Relaxed structures: P-3m1 La2O3(0001) on P3121 BaZnO2(10-10)

6 cells of La2O3(0001) on 2 of BaZnO2(10-10), with [1-100] along [0001]; the film is strained by −0.4% and −1.4% in the plane and +1.4% along its normal. The learned potential PET-MAD placed the film on the substrate, for up to three pairs of terminations. DFT then relaxed up to 6 Å on each side of the interface, with the rest of the substrate held and the rest of the film rigid, and the same atoms of each slab alone.

The strained slab of P-3m1 La2O3(0001) alone (36 La and 54 O atoms), relaxed in r2SCAN+rVV10:
90
Lattice="0 6.7012 0 -11.7255 0 0 0 0 30.24" pbc="T T F"
O -8.511 0.832 6.8
O -4.602 0.832 6.8
O -0.694 0.832 6.8
O -10.465 4.182 6.8
O -6.556 4.182 6.8
O -2.648 4.182 6.8
La -10.465 1.939 7.433
La -6.557 1.939 7.433
La -2.648 1.939 7.433
La -8.511 5.289 7.433
La -4.602 5.289 7.433
La -0.694 5.289 7.433
O -8.51 3.076 8.961
O -4.602 3.076 8.961
O -0.693 3.076 8.961
O -10.465 6.427 8.961
O -6.556 6.427 8.961
O -2.648 6.427 8.961
La -8.511 0.855 10.47
La -4.603 0.855 10.47
La -0.694 0.855 10.47
La -10.466 4.206 10.47
La -6.557 4.206 10.47
La -2.649 4.206 10.47
O -10.465 1.962 11.146
O -6.557 1.962 11.146
O -2.648 1.962 11.146
O -8.511 5.312 11.146
O -4.603 5.312 11.146
O -0.694 5.312 11.146
O -8.511 0.859 12.931
O -4.603 0.859 12.931
O -0.694 0.859 12.931
O -10.466 4.209 12.931
O -6.557 4.209 12.931
O -2.649 4.209 12.931
La -10.466 1.964 13.605
La -6.557 1.964 13.605
La -2.649 1.964 13.605
La -8.511 5.315 13.605
La -4.603 5.315 13.605
La -0.694 5.315 13.605
O -8.511 3.089 15.122
O -4.603 3.089 15.122
O -0.694 3.089 15.122
O -10.465 6.439 15.122
O -6.557 6.439 15.122
O -2.648 6.439 15.122
La -8.511 0.862 16.638
La -4.603 0.862 16.638
La -0.694 0.862 16.638
La -10.465 4.212 16.638
La -6.557 4.212 16.638
La -2.648 4.212 16.638
O -10.466 1.968 17.311
O -6.557 1.968 17.311
O -2.648 1.968 17.311
O -8.511 5.318 17.311
O -4.603 5.318 17.311
O -0.694 5.318 17.311
O -8.51 0.866 19.078
O -4.601 0.866 19.078
O -0.693 0.866 19.078
O -10.464 4.216 19.078
O -6.555 4.216 19.078
O -2.647 4.216 19.078
La -10.468 1.969 19.765
La -6.56 1.969 19.765
La -2.651 1.969 19.765
La -8.514 5.32 19.765
La -4.605 5.32 19.765
La -0.697 5.32 19.765
O -8.508 3.108 21.278
O -4.599 3.108 21.278
O -0.691 3.108 21.278
O -10.462 6.459 21.278
O -6.554 6.459 21.278
O -2.645 6.459 21.278
La -8.514 0.884 22.827
La -4.605 0.884 22.827
La -0.697 0.884 22.827
La -10.468 4.234 22.827
La -6.56 4.234 22.827
La -2.651 4.234 22.827
O -10.467 1.994 23.478
O -6.558 1.994 23.478
O -2.65 1.994 23.478
O -8.512 5.344 23.478
O -4.604 5.344 23.478
O -0.695 5.344 23.478

The interface (24 Ba, 36 La, 102 O and 24 Zn atoms), relaxed in r2SCAN+rVV10:
186
Lattice="0 6.7012 0 -11.7255 0 0 0 0 51.2" pbc="T T F"
Ba -10.864 4.152 6.744
Ba -5.002 4.152 6.744
O -7.496 4.737 6.783
O -1.633 4.737 6.783
O -6.314 1.936 7.443
O -0.451 1.936 7.443
Zn -10.633 1.004 7.713
Zn -4.771 1.004 7.713
Zn -7.667 3.288 8.017
Zn -1.804 3.288 8.017
O -9.308 2.29 8.201
O -3.445 2.29 8.201
Ba -7.765 6.571 8.411
Ba -1.903 6.571 8.411
O -10.425 6.035 8.522
O -4.562 6.035 8.522
O -6.777 4.135 9.658
O -0.915 4.135 9.658
Zn -11.28 5.524 10.212
Zn -5.418 5.524 10.212
Ba -10.883 2.341 10.35
Ba -5.021 2.341 10.35
O -6.596 0.277 10.904
O -0.734 0.277 10.904
O -10.398 4.746 11.757
O -4.535 4.746 11.757
Ba -7.78 4.467 11.999
Ba -1.918 4.467 11.999
Zn -7.579 1.117 12.349
Zn -1.716 1.117 12.349
O -9.303 1.955 12.389
O -3.44 1.955 12.389
O -6.371 2.512 13.176
O -0.509 2.512 13.176
Zn -10.51 3.351 13.216
Zn -4.647 3.351 13.216
Ba -10.712 0 13.566
Ba -4.849 0 13.566
O -7.466 6.423 13.808
O -1.604 6.423 13.808
O -9.613 4.189 14.689
O -3.75 4.189 14.689
Ba -7.89 2.234 15.321
Ba -2.027 2.234 15.321
Zn -8.293 5.584 15.321
Zn -2.43 5.584 15.321
O -9.613 0.278 15.953
O -3.75 0.278 15.953
O -7.466 4.746 16.834
O -1.604 4.746 16.834
Ba -10.712 4.467 17.077
Ba -4.849 4.467 17.077
Zn -10.51 1.117 17.426
Zn -4.647 1.117 17.426
O -6.371 1.955 17.467
O -0.509 1.955 17.467
O -9.303 2.512 18.253
O -3.44 2.512 18.253
Zn -7.579 3.351 18.294
Zn -1.716 3.351 18.294
Ba -7.78 0 18.643
Ba -1.918 0 18.643
O -10.398 6.423 18.885
O -4.535 6.423 18.885
O -6.682 4.189 19.766
O -0.819 4.189 19.766
Ba -10.821 2.234 20.398
Ba -4.959 2.234 20.398
Zn -11.225 5.584 20.398
Zn -5.362 5.584 20.398
O -6.693 0.276 20.971
O -0.841 0.276 21.043
O -10.445 4.7 21.888
O -4.523 4.849 21.953
Ba -1.926 4.478 22.096
Ba -7.815 4.53 22.161
Zn -7.601 1.111 22.412
Zn -1.729 1.135 22.494
O -9.332 1.919 22.576
O -3.403 2.059 22.641
O -6.353 2.519 23.119
O -0.509 2.525 23.343
Zn -10.508 3.351 23.393
Zn -4.707 3.441 23.364
Ba -10.767 6.638 23.747
Ba -4.886 0.055 23.811
O -1.712 6.394 23.938
O -7.441 6.497 23.941
O -9.369 4.257 24.667
O -4.069 4.261 24.984
Ba -7.976 2.248 25.216
Ba -2.129 2.353 25.359
Zn -8.297 5.698 25.535
Zn -2.48 5.655 25.48
O -9.659 0.36 25.967
O -3.695 0.204 26.364
O -2.144 4.582 27.024
O -6.98 5.35 27.037
La -4.628 4.555 27.336
O -0.728 1.848 27.531
O -8.31 2.131 27.741
O -4.669 2.397 27.922
La -10.363 0.839 28.083
La -6.453 0.944 28.46
La -2.74 0.898 28.47
La -0.646 4.018 28.623
La -8.399 4.226 28.646
O -10.421 5.278 28.611
O -4.617 6.335 29.571
O -10.466 2.719 29.931
O -1.157 6.293 29.874
O -8.042 6.443 29.88
O -2.374 2.883 29.995
O -6.746 2.949 30.072
La -8.498 1.802 31.432
La -4.603 1.9 31.449
La -10.476 5.145 31.415
La -2.643 5.17 31.428
La -0.69 1.763 31.451
La -6.522 5.193 31.458
O -10.454 0.626 32.11
O -2.716 0.714 32.138
O -8.535 4.118 32.07
O -4.592 4.073 32.132
O -0.659 4.072 32.092
O -6.476 0.731 32.154
O -8.503 1.819 33.911
O -4.595 1.819 33.911
O -0.686 1.819 33.911
O -10.458 5.169 33.911
O -6.549 5.169 33.911
O -2.641 5.169 33.911
La -10.458 0.713 34.584
La -6.549 0.713 34.584
La -2.641 0.713 34.584
La -8.503 4.063 34.584
La -4.595 4.063 34.584
La -0.686 4.063 34.584
O -10.457 2.939 36.101
O -6.549 2.939 36.101
O -2.64 2.939 36.101
O -8.503 6.29 36.101
O -4.595 6.29 36.101
O -0.686 6.29 36.101
La -8.503 1.816 37.617
La -4.595 1.816 37.617
La -0.686 1.816 37.617
La -10.457 5.166 37.617
La -6.549 5.166 37.617
La -2.64 5.166 37.617
O -10.457 0.71 38.29
O -6.549 0.71 38.29
O -2.64 0.71 38.29
O -8.503 4.06 38.29
O -4.595 4.06 38.29
O -0.686 4.06 38.29
O -8.502 1.812 40.057
O -4.593 1.812 40.057
O -0.685 1.812 40.057
O -10.456 5.162 40.057
O -6.547 5.162 40.057
O -2.639 5.162 40.057
La -10.46 0.708 40.744
La -6.551 0.708 40.744
La -2.643 0.708 40.744
La -8.506 4.059 40.744
La -4.597 4.059 40.744
La -0.689 4.059 40.744
O -10.454 2.92 42.257
O -6.546 2.92 42.257
O -2.637 2.92 42.257
O -8.5 6.27 42.257
O -4.591 6.27 42.257
O -0.683 6.27 42.257
La -8.506 1.794 43.806
La -4.597 1.794 43.806
La -0.689 1.794 43.806
La -10.46 5.144 43.806
La -6.551 5.144 43.806
La -2.643 5.144 43.806
O -10.459 0.684 44.457
O -6.55 0.684 44.457
O -2.642 0.684 44.457
O -8.504 4.034 44.457
O -4.596 4.034 44.457
O -0.687 4.034 44.457

The interface (24 Ba, 36 La, 102 O and 24 Zn atoms), relaxed in r2SCAN+rVV10:
186
Lattice="0 6.7012 0 -11.7255 0 0 0 0 51.84" pbc="T T F"
O -6.508 1.656 6.806
O -0.645 1.656 6.806
Zn -10.591 1.402 7.082
Zn -4.728 1.402 7.082
Zn -7.434 2.989 7.738
Zn -1.572 2.989 7.738
O -9.21 2.436 7.784
O -3.348 2.436 7.784
Ba -7.829 6.457 7.904
Ba -1.966 6.457 7.904
O -10.328 6.549 8.297
O -4.465 6.549 8.297
O -6.747 4.204 8.996
O -0.884 4.204 8.996
Zn -11.223 5.571 9.636
Zn -5.36 5.571 9.636
Ba -10.813 2.254 9.843
Ba -4.95 2.254 9.843
O -6.766 0.233 10.326
O -0.903 0.233 10.326
O -10.477 4.733 11.222
O -4.614 4.733 11.222
Ba -7.785 4.493 11.448
Ba -1.923 4.493 11.448
Zn -7.579 1.11 11.821
Zn -1.716 1.11 11.821
O -9.303 1.955 11.884
O -3.44 1.955 11.884
O -6.371 2.512 12.67
O -0.509 2.512 12.67
Zn -10.51 3.351 12.711
Zn -4.647 3.351 12.711
Ba -10.712 0 13.06
Ba -4.849 0 13.06
O -7.466 6.423 13.303
O -1.604 6.423 13.303
O -9.613 4.189 14.184
O -3.75 4.189 14.184
Ba -7.89 2.234 14.816
Ba -2.027 2.234 14.816
Zn -8.293 5.584 14.816
Zn -2.43 5.584 14.816
O -9.613 0.278 15.448
O -3.75 0.278 15.448
O -7.466 4.746 16.329
O -1.604 4.746 16.329
Ba -10.712 4.467 16.572
Ba -4.849 4.467 16.572
Zn -10.51 1.117 16.921
Zn -4.647 1.117 16.921
O -6.371 1.955 16.961
O -0.509 1.955 16.961
O -9.303 2.512 17.748
O -3.44 2.512 17.748
Zn -7.579 3.351 17.788
Zn -1.716 3.351 17.788
Ba -7.78 0 18.137
Ba -1.918 0 18.137
O -10.398 6.423 18.38
O -4.535 6.423 18.38
O -6.682 4.189 19.261
O -0.819 4.189 19.261
Ba -10.821 2.234 19.893
Ba -4.959 2.234 19.893
Zn -11.225 5.584 19.893
Zn -5.362 5.584 19.893
O -6.682 0.278 20.525
O -0.819 0.278 20.525
O -10.351 4.654 21.295
O -4.537 4.755 21.42
Ba -7.73 4.441 21.686
Ba -1.904 4.45 21.675
Zn -1.696 1.105 22.025
O -3.409 1.965 22.016
Zn -7.444 1.081 22.122
O -9.183 1.947 22.08
O -0.488 2.492 22.806
Zn -10.495 3.329 22.809
Zn -4.621 3.352 22.848
Ba -10.708 0.004 22.996
O -6.326 2.509 23.012
Ba -4.63 0.021 23.261
O -7.152 6.329 23.517
O -1.629 6.42 23.524
O -9.622 4.335 24.156
O -3.648 4.161 24.29
Zn -8.307 5.755 24.908
Ba -8.124 2.363 25.039
Ba -1.975 2.215 25.05
Zn -2.321 5.489 25.139
O -9.652 0.478 25.236
O -3.488 0.141 25.983
Ba -5.369 4.56 26.186
O -1.385 4.298 26.321
O -7.92 4.661 26.444
Ba -10.787 5.23 26.358
O -6.599 2.749 28.11
O -3.205 2.813 28.207
O -10.715 3.124 28.224
La -3.167 0.48 28.303
O -5.163 5.912 28.322
O -0.911 6.468 28.25
O -9.034 6.358 28.576
La -8.568 4.059 28.751
La -1.21 4.056 28.756
La -6.946 0.623 29.029
La -10.849 0.942 29.135
La -4.905 3.817 29.475
O -2.897 5.046 30.329
O -8.73 1.967 30.443
O -5.148 1.617 30.485
O -0.934 2.051 30.534
O -6.998 5.045 30.483
O -10.918 5.262 30.732
La -2.874 2.92 32.031
La -10.839 3.076 31.994
La -8.928 6.285 31.988
La -4.96 6.344 32.018
La -1.016 6.315 31.953
La -6.998 2.926 32.063
O -4.921 4.028 32.502
O -6.931 0.668 32.706
O -3.013 0.706 32.685
O -10.816 0.781 32.656
O -8.866 4.098 32.755
O -1.074 4.108 32.763
O -10.823 2.974 34.481
O -6.915 2.974 34.481
O -3.007 2.974 34.481
O -8.869 6.325 34.481
O -4.961 6.325 34.481
O -1.052 6.325 34.481
La -10.823 0.729 35.155
La -6.915 0.729 35.155
La -3.006 0.729 35.155
La -8.869 4.08 35.155
La -4.961 4.08 35.155
La -1.052 4.08 35.155
O -8.869 1.853 36.671
O -4.96 1.853 36.671
O -1.052 1.853 36.671
O -10.823 5.204 36.671
O -6.915 5.204 36.671
O -3.006 5.204 36.671
La -10.823 2.977 38.188
La -6.915 2.977 38.188
La -3.006 2.977 38.188
La -8.869 6.327 38.188
La -4.96 6.327 38.188
La -1.052 6.327 38.188
O -10.823 0.732 38.861
O -6.915 0.732 38.861
O -3.006 0.732 38.861
O -8.869 4.083 38.861
O -4.961 4.083 38.861
O -1.052 4.083 38.861
O -10.822 2.981 40.627
O -6.913 2.981 40.627
O -3.005 2.981 40.627
O -8.867 6.332 40.627
O -4.959 6.332 40.627
O -1.05 6.332 40.627
La -10.826 0.734 41.314
La -6.917 0.734 41.314
La -3.009 0.734 41.314
La -8.872 4.084 41.314
La -4.963 4.084 41.314
La -1.055 4.084 41.314
O -8.866 1.873 42.828
O -4.957 1.873 42.828
O -1.049 1.873 42.828
O -10.82 5.223 42.828
O -6.912 5.223 42.828
O -3.003 5.223 42.828
La -10.826 2.999 44.377
La -6.917 2.999 44.377
La -3.009 2.999 44.377
La -8.872 6.35 44.377
La -4.963 6.35 44.377
La -1.055 6.35 44.377
O -10.825 0.758 45.028
O -6.916 0.758 45.028
O -3.007 0.758 45.028
O -8.87 4.109 45.028
O -4.962 4.109 45.028
O -1.053 4.109 45.028
